Relaxed structures from a DFT study of an O vacancy near the interface of SiO2 on the polar faces of 4H-SiC

They can include metastable forms and reference structures, such as a clean host or a free molecule. Learned potentials proposed many of the starting structures, and made any amorphous part.

A reaction's end (C91H10O63Si120), relaxed in r2SCAN:
284
Lattice="11.0972 0 0 -0.4268 11.089 0 -0.8096 0.6209 25.9901" pbc="T T T"
C 4.064 4.617 0.496
C 4.932 1.621 0.641
C 3.177 7.61 0.622
C 7.968 1.023 0.723
C 0.977 5.286 0.718
C 6.164 6.844 0.687
C 8.286 9.003 0.697
C 10.857 0.093 0.752
C 1.892 2.365 0.752
C 10.022 3.033 0.774
C 7.04 3.871 0.764
C 9.187 6.047 0.818
C 0.192 8.27 0.796
C 5.31 9.798 0.778
C 2.323 10.543 0.754
Si 3.631 2.882 1.228
Si 2.761 5.837 1.16
Si 6.602 2.156 1.333
Si 5.745 5.111 1.278
Si 7.86 7.301 1.346
Si 4.886 8.067 1.323
Si 1.904 8.801 1.336
Si 7.043 10.301 1.256
Si 1.466 0.644 1.37
Si 0.613 3.562 1.372
Si 8.745 4.296 1.382
Si -0.217 6.568 1.429
Si 9.992 9.48 1.367
Si 4.04 11.026 1.353
Si 9.641 1.346 1.482
C 2.765 5.825 3.117
C 6.609 2.132 3.223
C 3.633 2.88 3.156
C 5.743 5.092 3.183
C 7.889 7.3 3.228
C 4.893 8.053 3.208
C 1.921 8.787 3.225
C 10.016 9.502 3.25
C 7.05 10.293 3.181
C 4.049 11.018 3.233
C 1.483 0.65 3.251
C 9.617 1.369 3.319
C 0.634 3.591 3.252
C 8.75 4.335 3.255
C -0.205 6.553 3.282
Si 6.188 0.41 3.849
Si 3.201 1.16 3.847
Si 5.326 3.368 3.831
Si 2.357 4.108 3.812
Si 7.453 5.574 3.843
Si 4.465 6.322 3.813
Si 1.514 7.054 3.843
Si 6.608 8.552 3.827
Si 0.227 1.876 3.909
Si 8.314 2.612 3.879
Si 10.461 4.824 3.881
Si 9.598 7.785 3.878
Si 3.624 9.288 3.856
Si 0.636 10.008 3.87
Si 8.743 10.731 3.886
C 6.193 0.398 5.744
C 5.336 3.362 5.734
C 2.367 4.107 5.726
C 7.465 5.574 5.735
C 4.478 6.324 5.72
C 1.519 7.055 5.741
C 6.613 8.545 5.727
C 3.208 1.154 5.752
C 0.226 1.877 5.786
C 8.32 2.61 5.761
C 10.467 4.829 5.761
C 9.609 7.787 5.761
C 3.632 9.285 5.752
C 0.647 10.01 5.766
C 8.748 10.734 5.769
Si 1.508 0.648 6.397
Si 9.604 1.375 6.375
Si 6.609 2.119 6.368
Si 3.638 2.874 6.379
Si 0.665 3.609 6.372
Si 8.752 4.34 6.361
Si 5.753 5.092 6.352
Si 2.788 5.825 6.375
Si -0.19 6.558 6.362
Si 7.889 7.306 6.351
Si 4.91 8.048 6.363
Si 1.935 8.78 6.383
Si 10.037 9.511 6.387
Si 7.039 10.258 6.385
Si 4.062 11.007 6.382
C 9.61 1.371 8.248
C 8.762 4.338 8.238
C 5.756 5.094 8.237
C -0.179 6.563 8.238
C 7.894 7.31 8.227
C 1.515 0.65 8.29
C 6.61 2.11 8.254
C 3.645 2.867 8.282
C 0.676 3.608 8.251
C 2.792 5.824 8.275
C 4.918 8.046 8.262
C 1.943 8.782 8.278
C 10.048 9.515 8.271
C 7.045 10.259 8.279
C 4.067 11.004 8.283
Si 10.071 3.088 8.84
Si 7.024 3.843 8.829
Si 9.197 6.094 8.817
Si 7.906 0.901 8.902
Si 4.913 1.633 8.938
Si 1.943 2.382 8.921
Si 4.066 4.59 8.916
Si 1.087 5.327 8.903
Si 6.196 6.814 8.884
Si 3.223 7.547 8.915
Si 0.237 8.281 8.893
Si 8.334 9.023 8.885
Si 5.338 9.766 8.918
Si 2.371 10.506 8.923
Si -0.629 11.246 8.899
C 10.087 3.075 10.7
C 7.022 3.838 10.681
C 9.205 6.098 10.666
C 7.912 0.905 10.809
C 1.945 2.39 10.828
C 4.075 4.59 10.826
C 1.092 5.321 10.813
C 6.204 6.813 10.784
C 3.233 7.549 10.825
C 0.245 8.273 10.785
C 8.346 9.016 10.773
C 5.347 9.766 10.83
C 2.38 10.51 10.825
C -0.626 11.252 10.791
C 4.915 1.634 10.874
Si 8.771 4.336 11.098
Si 1.513 0.658 11.416
Si 9.622 1.405 11.433
Si 6.642 2.156 11.436
Si 0.639 3.601 11.449
Si 5.808 5.078 11.395
Si -0.212 6.538 11.39
Si 7.926 7.275 11.377
Si 1.945 8.782 11.431
Si 10.064 9.515 11.377
Si 7.073 10.248 11.401
Si 3.634 2.884 11.509
Si 2.803 5.824 11.458
Si 4.939 8.041 11.471
Si 4.079 10.988 11.516
C 8.781 4.32 12.823
C 10.085 9.516 13.246
C 1.52 0.659 13.272
C 5.853 5.068 13.28
C -0.233 6.507 13.291
C 7.953 7.241 13.275
C 1.937 8.786 13.31
C 7.104 10.229 13.266
C 9.619 1.421 13.403
C 6.658 2.18 13.359
C 0.597 3.602 13.398
C 2.822 5.842 13.364
C 4.963 8.037 13.421
C 3.614 2.908 13.477
C 4.108 10.982 13.507
Si 7.677 5.412 13.802
Si 9.65 7.778 13.836
Si 6.331 0.418 13.935
Si 8.395 2.858 13.872
Si 10.238 4.769 13.85
Si 4.59 6.281 13.946
Si 1.467 7.058 13.902
Si 6.717 8.494 13.943
Si 0.67 10.029 13.895
Si 8.811 10.727 13.865
Si 3.191 1.145 14.011
Si 0.248 1.855 13.985
Si 5.379 3.402 13.973
Si 2.267 4.184 14.048
Si 3.61 9.2 14.078
C 8.763 4.379 15.15
H 1.291 7.139 15.345
O 6.891 0.458 15.515
O 9.605 7.894 15.473
O 0.661 10.206 15.541
O 8.794 10.457 15.52
O 2.862 1.073 15.622
O 5.526 3.635 15.602
O 1.948 4.497 15.649
O 4.797 6.15 15.581
O 7.049 8.533 15.578
O 0.352 1.646 15.651
O 3.358 8.933 15.692
H 7.335 11.119 15.695
H 4.942 1.134 16.045
Si 8.551 8.939 16.125
Si 1.453 0.554 16.25
H 8.744 4.417 16.238
Si 5.147 4.887 16.557
H 10.119 1.857 17.016
Si 5.879 0.913 17.136
Si 2.351 5.136 17.097
O 2.44 6.75 17.106
Si 3.029 8.264 17.158
O 3.812 4.516 17.393
O 7.043 2.027 17.475
O 5.896 10.468 17.614
O 6.179 5.251 17.738
O 8.796 8.959 17.69
O 9.652 1.533 17.795
O 1.555 0.431 17.851
O 4.428 8.247 17.945
O 1.967 9.115 18.036
O 4.722 1.305 18.266
O 1.407 4.633 18.309
Si 8.337 2.231 18.406
O 8.599 3.829 18.633
Si 5.512 9.249 18.596
O 8.807 6.535 18.754
Si 8.322 8.069 18.958
O 6.725 8.256 19.003
Si 1.424 10.336 18.956
Si 5.718 5.102 19.33
O 2.779 2.635 19.373
Si 4.351 2.277 19.47
O 5.255 3.589 19.622
Si 8.538 5.151 19.568
Si 1.708 3.78 19.668
H 4.689 6.068 19.702
O 0.012 10.049 19.679
O 8.033 1.454 19.799
O 4.953 9.907 19.944
O 0.314 3.132 20.175
O 7.061 5.322 20.209
O 2.471 10.618 20.182
O 8.976 8.665 20.296
O 4.612 1.379 20.793
O 9.617 4.983 20.755
Si 10.036 9.751 20.845
Si 3.979 10.86 20.784
O 2.302 4.712 20.881
Si 8.58 1.198 21.29
Si -0.68 3.697 21.335
O 9.225 11.065 21.326
O 9.373 2.545 21.747
O 1 6.754 21.784
O -0.296 9.077 22.106
O 7.286 0.897 22.231
Si 1.562 5.288 22.203
O 4.493 10.545 22.301
O 0.3 4.277 22.52
Si 0.145 7.692 22.784
Si 5.578 11.468 23.098
O 9.927 6.836 23.228
O 2.484 5.504 23.52
O 5.191 1.523 23.865
O 8.832 4.453 24.096
O 1.11 7.955 24.066
O 4.089 3.687 24.206
O 9.778 2.018 24.308
O 5.063 5.974 24.295
O 3.926 8.161 24.263
O 6.674 8.227 24.265
O 2.406 10.119 24.339
O 8.708 10.357 24.325
O 6.159 10.636 24.346
O -0.001 11.205 24.33
O 2.59 1.587 24.373
Si 9.581 5.875 24.472
Si 3.659 5.163 24.593
Si 4.052 2.196 24.749
Si 5.316 7.495 24.806
Si 2.439 8.56 24.765
Si 7.32 9.645 24.834
Si 1.496 11.308 24.902
Si 9.633 11.607 24.876
Si 8.806 3.108 25.034
O 7.456 2.124 25.315
O -0.097 5.66 25.277
O 8.535 6.747 25.361
H 1.004 2.997 25.647
H 6.264 4.481 25.659
H -0.634 8.845 25.692
H 4.466 10.431 25.676

A reaction's end (C91H10O63Si120), relaxed in HSE06:
284
Lattice="11.0972 0 0 -0.4268 11.089 0 -0.8096 0.6209 25.9901" pbc="T T T"
C 4.054 4.632 0.512
C 3.162 7.627 0.636
C 4.936 1.631 0.66
C 0.966 5.302 0.738
C 6.149 6.864 0.715
C 8.265 9.039 0.707
C 10.847 0.12 0.779
C 7.96 1.05 0.751
C 1.884 2.384 0.779
C 10.01 3.054 0.806
C 7.029 3.894 0.795
C 9.182 6.073 0.815
C 0.178 8.295 0.819
C 5.303 9.82 0.793
C 2.315 10.565 0.775
Si 3.627 2.897 1.246
Si 2.748 5.853 1.183
Si 5.73 5.131 1.306
Si 4.871 8.089 1.343
Si 7.03 10.331 1.289
Si 1.456 0.665 1.398
Si 6.594 2.179 1.37
Si 0.603 3.581 1.404
Si 8.734 4.325 1.405
Si 7.849 7.327 1.356
Si 1.891 8.823 1.357
Si 9.976 9.506 1.388
Si 4.032 11.046 1.377
Si 9.63 1.369 1.516
Si -0.229 6.589 1.45
C 2.749 5.848 3.136
C 3.62 2.902 3.175
C 5.724 5.116 3.208
C 7.873 7.326 3.241
C 4.874 8.078 3.228
C 1.903 8.811 3.245
C 7.031 10.319 3.206
C 1.466 0.673 3.276
C 9.599 1.393 3.35
C 6.592 2.157 3.254
C 0.617 3.613 3.28
C 8.733 4.363 3.276
C -0.224 6.577 3.303
C 9.995 9.528 3.27
C 4.033 11.041 3.255
Si 2.341 4.13 3.833
Si 4.446 6.347 3.835
Si 6.589 8.578 3.846
Si 6.168 0.435 3.876
Si 3.183 1.183 3.87
Si 0.208 1.9 3.937
Si 8.296 2.639 3.905
Si 5.307 3.392 3.857
Si 10.443 4.85 3.905
Si 7.435 5.602 3.864
Si 1.496 7.077 3.862
Si 9.578 7.81 3.898
Si 3.604 9.313 3.878
Si 0.615 10.031 3.893
Si 8.723 10.756 3.913
C 2.344 4.132 5.744
C 4.453 6.352 5.739
C 6.588 8.575 5.746
C 6.168 0.424 5.768
C 3.183 1.179 5.772
C 0.199 1.903 5.81
C 8.295 2.639 5.784
C 5.312 3.388 5.757
C 10.441 4.856 5.782
C 7.441 5.605 5.756
C 1.493 7.081 5.757
C 9.582 7.815 5.78
C 3.606 9.312 5.772
C 0.619 10.036 5.787
C 8.721 10.762 5.793
Si 1.481 0.675 6.417
Si 9.576 1.402 6.401
Si 6.584 2.145 6.393
Si 3.613 2.899 6.399
Si 0.639 3.636 6.391
Si 8.726 4.369 6.385
Si 5.729 5.119 6.372
Si 2.762 5.852 6.391
Si -0.217 6.587 6.38
Si 7.863 7.337 6.373
Si 4.884 8.076 6.382
Si 1.906 8.807 6.401
Si 10.008 9.539 6.412
Si 7.013 10.286 6.411
Si 4.036 11.034 6.404
C 7.861 7.347 8.249
C 1.48 0.68 8.307
C 9.574 1.401 8.273
C 6.581 2.136 8.276
C 3.615 2.893 8.298
C 0.644 3.638 8.266
C 8.729 4.368 8.262
C 5.728 5.122 8.254
C 2.759 5.852 8.287
C -0.212 6.594 8.254
C 4.888 8.078 8.278
C 1.908 8.811 8.292
C 10.008 9.546 8.297
C 7.012 10.293 8.304
C 4.037 11.033 8.301
Si 9.162 6.127 8.833
Si 7.872 0.93 8.94
Si 1.909 2.413 8.936
Si 10.04 3.116 8.861
Si 6.991 3.866 8.854
Si 4.034 4.618 8.924
Si 1.052 5.357 8.917
Si 6.164 6.843 8.899
Si 3.19 7.578 8.924
Si 0.198 8.313 8.911
Si 8.292 9.061 8.923
Si 5.309 9.799 8.943
Si 2.338 10.537 8.934
Si -0.664 11.278 8.921
Si 4.886 1.661 8.959
C 10.053 3.104 10.719
C 6.982 3.854 10.707
C 9.162 6.134 10.679
C 1.907 2.424 10.839
C 4.039 4.619 10.825
C 1.051 5.354 10.821
C 6.166 6.843 10.793
C 3.196 7.581 10.825
C 0.195 8.309 10.799
C 8.288 9.065 10.822
C 2.341 10.544 10.827
C -0.668 11.288 10.811
C 7.875 0.937 10.856
C 4.885 1.661 10.89
C 5.311 9.802 10.852
Si 8.734 4.366 11.105
Si 1.474 0.691 11.418
Si 5.769 5.104 11.395
Si 2.765 5.854 11.449
Si -0.257 6.57 11.401
Si 7.882 7.311 11.395
Si 1.902 8.816 11.421
Si 10.013 9.557 11.403
Si 9.587 1.44 11.471
Si 6.602 2.171 11.497
Si 3.603 2.912 11.505
Si 0.6 3.636 11.47
Si 4.903 8.075 11.473
Si 7.011 10.303 11.489
Si 4.039 11.018 11.529
C 8.748 4.351 12.825
C 1.474 0.693 13.273
C 5.811 5.099 13.271
C 2.785 5.867 13.344
C -0.281 6.54 13.298
C 7.905 7.278 13.287
C 1.886 8.814 13.287
C 10.019 9.57 13.272
C 9.579 1.466 13.446
C 3.585 2.929 13.447
C 0.561 3.642 13.425
C 4.923 8.075 13.409
C 7.013 10.302 13.396
C 6.614 2.196 13.45
C 4.035 11.003 13.482
Si 7.631 5.443 13.79
Si 9.605 7.821 13.831
Si 8.349 2.901 13.891
Si 10.19 4.808 13.884
Si 4.546 6.32 13.911
Si 1.431 7.085 13.873
Si 0.624 10.058 13.885
Si 8.736 10.786 13.947
Si 3.153 1.168 13.975
Si 0.221 1.889 14
Si 5.333 3.446 13.982
Si 2.263 4.196 14.028
Si 6.672 8.53 13.975
Si 3.556 9.23 14.044
Si 6.177 0.465 14.174
C 8.678 4.412 15.132
H 1.316 7.192 15.314
O 4.764 6.22 15.536
O 9.58 7.936 15.473
O 0.675 10.221 15.529
O 2.935 1.058 15.602
O 5.437 3.683 15.612
O 2.127 4.405 15.643
O 7.033 8.531 15.602
O 8.758 10.509 15.578
O 0.411 1.659 15.659
O 3.332 8.967 15.659
Si 8.521 8.996 16.126
Si 1.518 0.553 16.223
H 8.618 4.442 16.213
Si 5.116 4.986 16.528
O -0.035 5.648 16.496
H -0.424 6.533 16.473
Si 6.2 0.704 16.781
H 10.376 1.703 17.038
O 7.468 1.677 17.13
H -0.571 5.152 17.118
Si 2.302 5.16 17.074
O 2.381 6.776 17.06
Si 3.055 8.238 17.097
O 3.83 4.699 17.45
O 4.915 1.418 17.531
O 5.994 10.335 17.521
O 6.242 5.36 17.624
O 8.838 8.912 17.682
O 4.505 8.124 17.782
O 1.203 11.495 17.822
O 9.992 1.523 17.905
O 2.071 9.103 18.044
Si 8.545 2.092 18.274
O 1.491 4.551 18.341
O 8.641 3.727 18.407
Si 5.588 9.079 18.48
O 8.921 6.414 18.649
Si 4.6 2.174 18.942
Si 8.401 7.941 18.894
O 6.799 8.102 18.926
Si 1.475 10.315 18.926
O 3.05 2.586 19.159
O 5.551 3.428 19.205
Si 5.863 5.007 19.197
Si 8.662 4.997 19.424
Si 1.937 3.651 19.618
O 8.123 1.415 19.687
O 0.075 9.993 19.654
H 4.81 5.838 19.769
O 4.951 9.634 19.841
O 5.002 1.157 20.118
O 7.207 5.175 20.098
O 2.538 10.647 20.122
O 0.599 2.911 20.164
O 9.076 8.494 20.236
O 9.805 4.748 20.526
Si 4.103 10.784 20.561
Si 10.082 9.631 20.788
O 2.463 4.589 20.866
Si 8.646 1.118 21.187
Si -0.486 3.516 21.215
O 9.182 10.901 21.23
O 9.557 2.384 21.644
O 1.067 6.649 21.751
O 7.34 0.943 22.149
Si 1.658 5.187 22.149
O -0.244 8.974 22.053
O 4.54 10.702 22.118
O 0.4 4.168 22.425
Si 0.213 7.599 22.748
Si 5.623 11.523 23.014
O 9.99 6.762 23.215
O 2.519 5.425 23.503
O 5.209 1.538 23.816
O 1.168 7.902 24.025
O 8.823 4.463 24.134
O 6.167 10.638 24.239
O 9.74 2.037 24.328
O 4.169 3.695 24.258
O 5.053 6.006 24.318
O 3.937 8.209 24.287
O 6.675 8.242 24.313
O 2.364 10.122 24.348
O 2.629 1.593 24.39
O 8.709 10.383 24.359
O -0.005 11.268 24.353
Si 9.595 5.872 24.495
Si 3.675 5.159 24.612
Si 4.094 2.194 24.76
Si 5.309 7.521 24.839
Si 2.436 8.569 24.774
Si 7.307 9.681 24.838
Si 1.494 11.334 24.923
Si 9.625 11.639 24.905
Si 8.787 3.123 25.073
O -0.096 5.665 25.317
O 7.437 2.146 25.363
O 8.565 6.77 25.374
H 0.991 3.013 25.675
H 6.247 4.5 25.691
H -0.651 8.87 25.715
H 4.467 10.455 25.69

A reaction's end (C91H10O63Si120), relaxed in HSE06:
284
Lattice="11.0972 0 0 -0.4268 11.089 0 -0.8096 0.6209 25.9901" pbc="T T T"
C 4.06 4.618 0.509
C 3.172 7.611 0.638
C 7.971 1.031 0.737
C 4.935 1.621 0.657
C 0.973 5.286 0.73
C 6.159 6.846 0.706
C 8.281 9.009 0.714
C 10.856 0.096 0.776
C 1.892 2.366 0.772
C 10.021 3.035 0.799
C 7.039 3.874 0.782
C 9.187 6.05 0.824
C 0.19 8.273 0.816
C 5.311 9.802 0.793
C 2.322 10.545 0.774
Si 3.632 2.883 1.243
Si 2.757 5.837 1.176
Si 5.741 5.112 1.293
Si 4.882 8.07 1.337
Si 7.042 10.309 1.274
Si 1.465 0.646 1.391
Si 6.602 2.159 1.353
Si 0.614 3.564 1.392
Si 8.743 4.301 1.399
Si -0.219 6.569 1.446
Si 7.858 7.303 1.358
Si 1.902 8.803 1.354
Si 9.989 9.482 1.385
Si 4.041 11.028 1.369
Si 9.64 1.348 1.505
C 2.764 5.826 3.127
C 6.608 2.133 3.239
C 3.634 2.881 3.168
C 5.74 5.093 3.195
C 7.888 7.301 3.239
C 4.891 8.055 3.22
C 1.92 8.788 3.239
C 7.049 10.295 3.194
C 4.049 11.019 3.247
C 1.483 0.651 3.268
C 9.617 1.37 3.338
C 0.634 3.592 3.268
C 8.749 4.337 3.269
C -0.206 6.554 3.296
C 10.014 9.503 3.264
Si 5.324 3.369 3.842
Si 2.357 4.109 3.822
Si 4.463 6.323 3.822
Si 6.606 8.555 3.834
Si 6.187 0.411 3.861
Si 3.2 1.162 3.858
Si 0.227 1.877 3.923
Si 8.313 2.614 3.89
Si 10.46 4.825 3.892
Si 7.451 5.575 3.852
Si 1.514 7.054 3.853
Si 9.596 7.786 3.888
Si 3.623 9.29 3.866
Si 0.635 10.008 3.882
Si 8.741 10.732 3.899
C 5.335 3.362 5.741
C 2.367 4.107 5.732
C 7.463 5.575 5.741
C 4.476 6.325 5.725
C 1.519 7.055 5.747
C 6.612 8.546 5.732
C 6.192 0.398 5.752
C 3.208 1.155 5.759
C 0.225 1.877 5.795
C 8.319 2.611 5.768
C 10.466 4.829 5.768
C 9.608 7.787 5.768
C 3.632 9.286 5.759
C 0.647 10.01 5.774
C 8.747 10.734 5.777
Si 1.508 0.648 6.401
Si 9.603 1.375 6.378
Si 6.607 2.119 6.372
Si 3.637 2.874 6.383
Si 0.665 3.609 6.375
Si 8.751 4.341 6.364
Si 5.752 5.093 6.354
Si 2.788 5.825 6.379
Si -0.191 6.559 6.364
Si 7.887 7.306 6.353
Si 4.909 8.048 6.366
Si 1.934 8.781 6.387
Si 10.037 9.511 6.391
Si 7.038 10.258 6.39
Si 4.061 11.008 6.387
C 9.609 1.37 8.247
C 8.762 4.337 8.239
C 5.755 5.094 8.236
C -0.178 6.562 8.237
C 7.892 7.31 8.225
C 1.515 0.649 8.291
C 6.609 2.109 8.253
C 3.645 2.867 8.282
C 0.677 3.608 8.251
C 2.792 5.823 8.275
C 4.917 8.046 8.261
C 1.943 8.781 8.278
C 10.047 9.514 8.271
C 7.044 10.259 8.28
C 4.067 11.003 8.284
Si 10.072 3.086 8.835
Si 7.022 3.842 8.824
Si 9.197 6.095 8.81
Si 7.905 0.9 8.9
Si 4.912 1.632 8.938
Si 1.943 2.382 8.919
Si 4.066 4.589 8.913
Si 1.087 5.326 8.901
Si 6.195 6.813 8.88
Si 3.222 7.547 8.912
Si 0.236 8.28 8.89
Si 8.334 9.022 8.881
Si 5.337 9.765 8.916
Si 2.371 10.505 8.921
Si -0.629 11.246 8.896
C 10.089 3.071 10.692
C 7.019 3.835 10.671
C 9.205 6.098 10.655
C 7.912 0.904 10.803
C 1.945 2.389 10.823
C 4.075 4.588 10.819
C 1.093 5.318 10.806
C 6.203 6.812 10.777
C 3.233 7.547 10.817
C 0.245 8.271 10.778
C 8.346 9.014 10.765
C 5.345 9.764 10.823
C 2.38 10.509 10.819
C -0.627 11.251 10.785
C 4.915 1.632 10.87
Si 8.771 4.334 11.075
Si 1.512 0.656 11.405
Si 9.623 1.403 11.426
Si 6.642 2.155 11.428
Si 0.639 3.599 11.441
Si 5.808 5.076 11.383
Si 2.803 5.822 11.447
Si -0.213 6.536 11.379
Si 7.926 7.273 11.365
Si 1.945 8.78 11.42
Si 10.063 9.513 11.365
Si 7.073 10.246 11.389
Si 3.634 2.883 11.502
Si 4.938 8.039 11.462
Si 4.078 10.986 11.509
C 8.782 4.316 12.798
C 10.084 9.514 13.232
C 1.52 0.657 13.259
C 6.66 2.178 13.348
C 5.856 5.066 13.265
C 2.824 5.84 13.349
C -0.233 6.502 13.275
C 7.953 7.236 13.257
C 1.936 8.783 13.297
C 7.102 10.225 13.251
C 9.618 1.419 13.391
C 0.596 3.599 13.386
C 4.962 8.034 13.407
C 3.614 2.908 13.466
C 4.107 10.978 13.493
Si 8.397 2.858 13.849
Si 10.236 4.766 13.826
Si 7.68 5.407 13.778
Si 9.65 7.774 13.816
Si 8.808 10.722 13.85
Si 6.328 0.414 13.919
Si 4.592 6.277 13.928
Si 1.467 7.054 13.885
Si 6.719 8.489 13.922
Si 0.669 10.027 13.877
Si 3.19 1.141 13.994
Si 0.248 1.851 13.972
Si 5.38 3.402 13.959
Si 2.266 4.183 14.033
Si 3.609 9.196 14.065
C 8.764 4.378 15.116
H 1.292 7.131 15.328
O 9.605 7.889 15.45
O 6.877 0.441 15.499
O 0.66 10.204 15.519
O 8.784 10.447 15.501
O 2.865 1.062 15.603
O 0.358 1.64 15.635
O 5.528 3.638 15.584
O 1.946 4.503 15.631
O 4.801 6.145 15.56
O 7.052 8.523 15.552
O 3.356 8.928 15.677
H 7.317 11.101 15.671
H 4.944 1.15 16.046
Si 8.549 8.928 16.099
Si 1.457 0.546 16.229
H 8.747 4.417 16.202
Si 5.145 4.887 16.538
H 10.134 1.866 17.021
Si 5.881 0.915 17.135
Si 2.352 5.141 17.077
O 2.441 6.754 17.082
Si 3.027 8.266 17.144
O 3.81 4.521 17.369
O 7.066 2.003 17.465
O 5.884 10.469 17.609
O 6.169 5.245 17.726
O 8.788 8.937 17.664
O 9.674 1.551 17.804
O 1.132 11.504 17.829
O 4.42 8.258 17.94
O 1.96 9.105 18.025
O 4.736 1.319 18.268
O 1.417 4.646 18.296
Si 8.348 2.231 18.403
O 8.587 3.831 18.618
Si 5.508 9.253 18.592
O 8.8 6.529 18.756
Si 8.318 8.065 18.942
Si 1.426 10.33 18.943
O 6.724 8.264 18.993
Si 5.708 5.103 19.317
O 2.777 2.646 19.361
Si 4.346 2.284 19.467
O 5.242 3.597 19.622
Si 8.527 5.145 19.563
Si 1.712 3.794 19.655
H 4.684 6.076 19.684
O 0.023 10.053 19.683
O 8.05 1.465 19.8
O 4.959 9.91 19.942
O 0.318 3.15 20.156
O 7.05 5.319 20.196
O 2.48 10.613 20.16
O 8.983 8.665 20.269
O 4.596 1.383 20.786
O 9.596 4.961 20.754
Si 10.038 9.742 20.836
Si 3.98 10.864 20.773
O 2.304 4.722 20.87
Si 8.59 1.192 21.288
Si -0.674 3.691 21.325
O 9.217 11.046 21.32
O 9.406 2.522 21.75
O 1.006 6.748 21.797
O -0.307 9.055 22.098
O 7.289 0.905 22.225
Si 1.569 5.281 22.2
O 4.498 10.559 22.291
O 0.308 4.271 22.504
Si 0.148 7.685 22.792
Si 5.582 11.476 23.093
O 9.938 6.825 23.251
O 2.488 5.482 23.521
O 5.193 1.523 23.87
O 8.834 4.453 24.13
O 1.115 7.96 24.069
O 4.103 3.687 24.23
O 9.767 2.017 24.335
O 5.054 5.981 24.312
O 3.921 8.167 24.285
O 6.669 8.232 24.295
O 6.165 10.641 24.338
O 2.597 1.589 24.395
O 2.398 10.122 24.361
O 8.709 10.36 24.357
O -0.002 11.221 24.356
Si 9.583 5.873 24.497
Si 3.658 5.161 24.604
Si 4.06 2.195 24.763
Si 5.309 7.5 24.827
Si 2.434 8.565 24.781
Si 7.315 9.653 24.851
Si 1.496 11.314 24.924
Si 9.632 11.611 24.903
Si 8.804 3.107 25.064
O -0.101 5.664 25.308
O 7.455 2.129 25.353
O 8.541 6.745 25.384
H 1.003 2.993 25.668
H 6.261 4.482 25.678
H -0.636 8.849 25.713
H 4.471 10.435 25.691
